Relaxed structures: Pm-3n Nb3Ge(110) on P-6m2 NbN(10-10)

2 cells of Nb3Ge(110) on 9 of NbN(10-10), with [1-1-1] along [1-210]; the film is strained by +2.8% and −0.5% in the plane and −0.8% along its normal. The learned potential PET-MAD placed the film on the substrate, for up to three pairs of terminations. DFT then relaxed up to 6 Å on each side of the interface, with the rest of the substrate held and the rest of the film rigid, and the same atoms of each slab alone.

The interface (16 Ge, 45 N and 93 Nb atoms), relaxed in r2SCAN+rVV10:
154
Lattice="0 8.8442 0 -8.6183 -2.9481 0 0 0 40.32" pbc="T T F"
Nb -5.746 -0.002 7.268
Nb -2.873 -0.002 7.268
Nb -5.746 2.947 7.268
Nb -2.873 2.946 7.268
Nb 0 2.946 7.268
Nb -5.746 5.895 7.268
Nb -2.873 5.895 7.268
Nb 0 5.895 7.268
Nb 0 8.843 7.268
N -7.184 -1.477 8.11
N -7.184 1.471 8.11
N -4.311 1.471 8.11
N -1.439 1.471 8.11
N -7.184 4.419 8.11
N -4.311 4.419 8.11
N -1.439 4.419 8.11
N -4.311 7.367 8.11
N -1.439 7.367 8.11
Nb -5.747 -1.475 9.794
Nb -5.747 1.473 9.794
Nb -2.874 1.473 9.794
Nb -0.001 1.473 9.794
Nb -5.747 4.421 9.794
Nb -2.874 4.421 9.794
Nb -0.001 4.421 9.794
Nb -2.874 7.369 9.794
Nb -0.001 7.369 9.794
N -7.185 -0.001 10.655
N -4.312 -0.001 10.655
N -1.439 -0.001 10.655
N -7.185 2.947 10.655
N -4.312 2.947 10.655
N -1.439 2.947 10.655
N -7.185 5.895 10.655
N -4.312 5.895 10.655
N -1.439 5.895 10.655
Nb -5.745 0 12.359
Nb -2.873 0 12.359
Nb 0 0 12.359
Nb -5.745 2.948 12.359
Nb -2.873 2.948 12.359
Nb 0 2.948 12.359
Nb -5.745 5.896 12.359
Nb -2.873 5.896 12.359
Nb 0 5.896 12.359
N -7.182 -1.474 13.21
N -4.309 -1.474 13.21
N -7.182 1.474 13.21
N -4.309 1.474 13.21
N -1.436 1.474 13.21
N -7.182 4.422 13.21
N -4.309 4.422 13.21
N -1.436 4.422 13.21
N -1.436 7.37 13.21
Nb -8.615 -1.479 14.924
Nb -5.746 -1.477 14.912
Nb -5.748 1.477 14.906
Nb -2.869 1.476 14.908
Nb -5.749 4.421 14.908
Nb -2.87 4.419 14.906
Nb 0 4.422 14.919
Nb -2.872 7.373 14.912
Nb -0.003 7.375 14.924
N -4.309 2.948 15.748
N -7.185 -0.007 15.751
N -4.31 0.005 15.771
N -1.429 0.005 15.775
N -1.422 2.936 15.758
N -7.196 2.96 15.758
N -7.189 5.891 15.775
N -4.308 5.891 15.772
N -1.433 5.903 15.75
Nb -8.605 -0.022 17.494
Nb -5.739 0.008 17.454
Nb -2.882 0.031 17.463
Nb 0 0 17.537
Nb -2.885 2.935 17.456
Nb -5.733 2.961 17.456
Nb -5.736 5.865 17.464
Nb -2.879 5.888 17.454
Nb -0.013 5.918 17.494
N -7.2 1.473 18.057
N -1.418 4.424 18.057
N -7.114 -1.474 18.153
N -1.457 1.472 18.242
N -7.161 4.424 18.242
N -1.504 7.37 18.152
N -4.309 -1.474 18.349
N -4.35 1.566 18.291
N -4.269 4.329 18.291
Nb -5.855 -1.62 19.951
Nb -6.733 1.54 19.995
Nb -1.878 4.357 19.996
Nb -2.758 7.519 19.951
Nb -1.993 1.424 20.257
Nb -4.308 2.949 20.268
Nb -6.624 4.474 20.257
Nb -8.615 -2.946 21.066
Nb -8.103 0.071 21.602
Nb -0.511 5.827 21.603
Nb -4.924 0.01 21.654
Nb -3.688 5.888 21.653
Ge -6.429 -2.177 22.603
Ge -6.444 2.256 22.603
Ge -2.171 3.643 22.604
Ge -2.184 8.076 22.603
Nb -3.812 1.464 23.386
Nb -0.54 1.511 23.353
Nb -8.074 4.387 23.354
Nb -4.803 4.434 23.385
Nb -4.307 -1.472 24.314
Nb -8.616 1.476 24.329
Nb -6.466 0.01 24.357
Nb -2.148 5.889 24.357
Nb -1.621 0.005 25.205
Nb -2.684 2.944 25.204
Nb -5.93 2.953 25.205
Nb -6.993 5.892 25.204
Ge -8.617 -0.736 26.097
Ge -4.305 0.737 26.1
Ge -8.614 3.685 26.1
Ge -4.307 5.16 26.097
Nb -5.93 -1.466 26.994
Nb -6.994 1.468 26.994
Nb -1.621 4.43 26.994
Nb -2.685 7.364 26.994
Nb 0 0.002 27.914
Nb -2.153 1.477 27.885
Nb -4.309 2.95 27.914
Nb -6.462 4.425 27.885
Nb -8.078 0.016 28.832
Nb -4.844 -0.011 28.831
Nb -3.769 5.912 28.832
Nb -0.535 5.885 28.831
Ge -6.449 -2.193 29.689
Ge -6.475 2.197 29.685
Ge -2.14 3.703 29.689
Ge -2.166 8.094 29.685
Nb -0.596 1.392 30.573
Nb -3.711 1.566 30.577
Nb -4.905 4.34 30.573
Nb -8.02 4.514 30.577
Nb -4.305 -1.471 31.488
Nb -6.459 0.006 31.515
Nb -8.614 1.477 31.488
Nb -2.15 5.902 31.515
Nb -1.688 -0.091 32.442
Nb -5.997 2.857 32.442
Nb -2.615 3.054 32.446
Nb -6.924 6.003 32.446
Ge -4.262 0.783 33.053
Ge -0.04 2.172 33.053
Ge -8.572 3.731 33.053
Ge -4.349 5.12 33.053

The strained slab of Pm-3n Nb3Ge(110) alone (16 Ge and 48 Nb atoms), relaxed in r2SCAN+rVV10:
64
Lattice="0 8.8442 0 -8.6183 -2.9481 0 0 0 26.88" pbc="T T F"
Nb -6.083 -1.695 6.905
Nb -6.838 1.694 6.904
Nb -1.774 4.201 6.905
Nb -2.529 7.59 6.904
Nb -8.617 -2.948 7.793
Nb -2.154 1.473 7.793
Nb -4.308 2.949 7.793
Nb -6.463 4.421 7.793
Nb -4.897 -0.058 8.388
Nb -8.026 0.057 8.388
Nb -0.588 5.838 8.388
Nb -3.717 5.953 8.388
Ge -6.452 -2.194 9.52
Ge -6.473 2.192 9.52
Ge -2.143 3.702 9.52
Ge -2.164 8.088 9.52
Nb -3.781 1.476 10.323
Nb -0.525 1.469 10.322
Nb -8.091 4.424 10.323
Nb -4.834 4.417 10.322
Nb -8.617 1.472 11.227
Nb -4.308 7.369 11.227
Nb -6.462 -0.001 11.27
Nb -2.153 5.895 11.27
Nb -1.621 0.003 12.14
Nb -2.684 2.942 12.139
Nb -5.931 2.951 12.14
Nb -6.993 5.89 12.139
Ge -8.617 -0.738 13.032
Ge -4.306 0.735 13.035
Ge -8.615 3.683 13.035
Ge -4.308 5.158 13.032
Nb -5.931 -1.469 13.929
Nb -6.995 1.465 13.929
Nb -1.622 4.427 13.929
Nb -2.686 7.361 13.929
Nb -0.001 -0.001 14.849
Nb -2.153 1.474 14.82
Nb -4.31 2.947 14.849
Nb -6.462 4.422 14.82
Nb -8.079 0.014 15.767
Nb -4.845 -0.013 15.766
Nb -3.77 5.91 15.767
Nb -0.536 5.883 15.766
Ge -6.449 -2.196 16.624
Ge -6.476 2.195 16.62
Ge -2.14 3.7 16.624
Ge -2.167 8.091 16.62
Nb -0.597 1.389 17.508
Nb -3.711 1.563 17.512
Nb -4.906 4.338 17.508
Nb -8.021 4.511 17.512
Nb -4.305 -1.474 18.423
Nb -6.46 0.003 18.449
Nb -8.615 1.474 18.423
Nb -2.151 5.899 18.449
Nb -1.688 -0.093 19.376
Nb -5.998 2.855 19.376
Nb -2.615 3.052 19.38
Nb -6.924 6 19.38
Ge -4.263 0.78 19.988
Ge -0.04 2.169 19.988
Ge -8.572 3.728 19.988
Ge -4.349 5.117 19.988

The interface (16 Ge, 45 N and 93 Nb atoms), relaxed in r2SCAN+rVV10:
154
Lattice="0 8.8442 0 -8.6183 -2.9481 0 0 0 40.32" pbc="T T F"
Nb -5.746 -0.002 7.076
Nb -2.873 -0.002 7.076
Nb -5.746 2.947 7.076
Nb -2.873 2.946 7.076
Nb 0 2.946 7.076
Nb -5.746 5.895 7.076
Nb -2.873 5.895 7.076
Nb 0 5.895 7.076
Nb 0 8.843 7.076
N -7.184 -1.477 7.918
N -7.184 1.471 7.918
N -4.311 1.471 7.918
N -1.439 1.471 7.918
N -7.184 4.419 7.918
N -4.311 4.419 7.918
N -1.439 4.419 7.918
N -4.311 7.367 7.918
N -1.439 7.367 7.918
Nb -5.747 -1.475 9.602
Nb -5.747 1.473 9.602
Nb -2.874 1.473 9.602
Nb -0.001 1.473 9.602
Nb -5.747 4.421 9.602
Nb -2.874 4.421 9.602
Nb -0.001 4.421 9.602
Nb -2.874 7.369 9.602
Nb -0.001 7.369 9.602
N -7.185 -0.001 10.463
N -4.312 -0.001 10.463
N -1.439 -0.001 10.463
N -7.185 2.947 10.463
N -4.312 2.947 10.463
N -1.439 2.947 10.463
N -7.185 5.895 10.463
N -4.312 5.895 10.463
N -1.439 5.895 10.463
Nb -5.745 0 12.167
Nb -2.873 0 12.167
Nb 0 0 12.167
Nb -5.745 2.948 12.167
Nb -2.873 2.948 12.167
Nb 0 2.948 12.167
Nb -5.745 5.896 12.167
Nb -2.873 5.896 12.167
Nb 0 5.896 12.167
N -7.182 -1.474 13.018
N -4.309 -1.474 13.018
N -7.182 1.474 13.018
N -4.309 1.474 13.018
N -1.436 1.474 13.018
N -7.182 4.422 13.018
N -4.309 4.422 13.018
N -1.436 4.422 13.018
N -1.436 7.37 13.018
Nb -5.748 -1.476 14.697
Nb -5.745 1.478 14.704
Nb -2.869 1.483 14.725
Nb -0.001 1.476 14.733
Nb -5.746 4.419 14.708
Nb -2.872 4.418 14.735
Nb -0.003 4.415 14.725
Nb -2.873 7.367 14.717
Nb -0.002 7.374 14.719
N -4.302 0 15.54
N -7.189 -0.003 15.564
N -1.426 0.011 15.577
N -7.187 2.942 15.556
N -4.301 2.949 15.585
N -1.435 2.951 15.609
N -7.196 5.9 15.559
N -4.305 5.892 15.563
N -1.445 5.896 15.577
Nb -5.758 -0.014 17.223
Nb -2.869 -0.008 17.232
Nb -5.755 5.9 17.224
Nb -0.017 5.89 17.243
Nb -8.59 0.003 17.333
Nb -0.004 0.029 17.321
Nb -5.74 2.95 17.256
Nb -2.856 2.96 17.34
Nb -2.901 5.908 17.315
N -7.234 4.397 17.881
N -7.088 -1.498 18.022
N -4.393 -1.475 17.954
N -4.31 1.449 17.951
N -7.146 1.486 17.995
N -4.343 4.429 18.034
N -1.427 4.455 17.996
N -1.475 7.373 17.967
N -1.383 1.519 18.061
Ge -3.747 0.708 19.662
Ge -7.548 3.98 19.712
Nb -5.57 -1.517 19.814
Nb -6.31 1.558 19.913
Nb -1.358 4.386 20.039
Nb -4.952 4.684 19.98
Nb -1.778 7.641 19.992
Nb -1.294 1.617 20.192
Nb -3.625 2.885 21.176
Nb -7.947 5.941 21.238
Nb -7.431 0.071 21.747
Nb -2.991 5.96 21.732
Nb -8.542 2.864 21.847
Nb -4.281 -0.132 21.934
Ge -5.836 2.159 22.776
Ge -1.51 3.688 22.797
Ge -5.813 6.626 22.784
Ge -1.536 8.097 22.808
Nb -8.501 -1.421 23.582
Nb -3.163 1.459 23.614
Nb -7.47 4.411 23.596
Nb -4.165 4.46 23.559
Nb -7.987 1.461 24.511
Nb -3.673 7.34 24.515
Nb -5.824 -0.012 24.555
Nb -1.508 5.886 24.554
Nb -0.969 -0.016 25.419
Nb -5.278 2.932 25.419
Nb -2.032 2.923 25.418
Nb -6.341 5.871 25.418
Ge -7.964 -0.757 26.312
Ge -3.653 0.716 26.314
Ge -7.962 3.664 26.314
Ge -3.655 5.139 26.312
Nb -5.278 -1.488 27.209
Nb -6.342 1.446 27.209
Nb -0.969 4.408 27.209
Nb -2.033 7.343 27.209
Nb -1.505 1.453 28.074
Nb -3.658 2.924 28.102
Nb -5.814 4.401 28.074
Nb -7.967 5.871 28.102
Nb -7.422 0.004 29.041
Nb -3.113 5.9 29.041
Nb -4.173 -0.001 29.066
Nb -8.483 2.947 29.066
Ge -5.821 2.189 29.845
Ge -1.508 3.656 29.849
Ge -5.817 6.604 29.849
Ge -1.512 8.085 29.845
Nb -8.561 -1.57 30.755
Nb -4.252 4.326 30.755
Nb -3.064 1.522 30.946
Nb -7.373 4.471 30.946
Nb -5.856 -0.034 31.635
Nb -7.978 1.445 31.632
Nb -1.547 5.862 31.635
Nb -3.669 7.341 31.632
Nb -0.975 -0.067 32.491
Nb -5.284 2.881 32.491
Nb -1.872 3.14 32.586
Nb -6.181 6.088 32.586
Ge -8.002 -0.8 33.238
Ge -3.692 5.096 33.238

The strained slab of Pm-3n Nb3Ge(110) alone (16 Ge and 48 Nb atoms), relaxed in r2SCAN+rVV10:
64
Lattice="0 8.8442 0 -8.6183 -2.9481 0 0 0 26.88" pbc="T T F"
Ge -3.686 0.736 6.474
Ge -7.995 3.684 6.474
Nb -6.156 1.748 7.153
Nb -1.846 7.644 7.152
Nb -5.265 -1.488 7.257
Nb -0.958 4.409 7.257
Nb -1.555 1.487 8.13
Nb -3.689 3 8.147
Nb -5.864 4.435 8.13
Nb -7.998 5.947 8.146
Nb -7.396 0.096 8.836
Nb -3.086 5.993 8.837
Nb -4.261 -0.058 8.978
Nb -8.569 2.89 8.978
Ge -5.84 2.215 9.87
Ge -1.525 3.704 9.896
Ge -5.834 6.652 9.896
Ge -1.53 8.111 9.87
Nb -8.499 -1.443 10.687
Nb -3.155 1.504 10.698
Nb -7.464 4.452 10.699
Nb -4.189 4.453 10.688
Nb -7.982 1.48 11.624
Nb -3.672 7.376 11.625
Nb -5.844 0.019 11.673
Nb -1.535 5.915 11.673
Nb -0.994 0.016 12.546
Nb -5.303 2.964 12.546
Nb -2.056 2.955 12.545
Nb -6.365 5.903 12.545
Ge -7.989 -0.725 13.438
Ge -3.678 0.748 13.441
Ge -7.987 3.696 13.441
Ge -3.68 5.171 13.438
Nb -5.303 -1.456 14.335
Nb -6.367 1.478 14.335
Nb -0.994 4.44 14.335
Nb -2.058 7.375 14.335
Nb -1.529 1.485 15.201
Nb -3.682 2.955 15.228
Nb -5.838 4.433 15.201
Nb -7.991 5.903 15.228
Nb -7.446 0.036 16.168
Nb -4.198 0.03 16.193
Nb -8.507 2.979 16.193
Nb -3.137 5.932 16.168
Ge -5.846 2.221 16.972
Ge -1.533 3.688 16.976
Ge -5.842 6.636 16.976
Ge -1.537 8.117 16.972
Nb -8.586 -1.538 17.881
Nb -4.277 4.358 17.881
Nb -3.088 1.554 18.072
Nb -7.398 4.503 18.072
Nb -5.881 -0.002 18.762
Nb -8.003 1.477 18.758
Nb -1.571 5.894 18.762
Nb -3.694 7.373 18.758
Nb -1 -0.035 19.618
Nb -5.309 2.913 19.618
Nb -1.896 3.172 19.712
Nb -6.205 6.12 19.712
Ge -8.026 -0.768 20.364
Ge -3.717 5.128 20.364
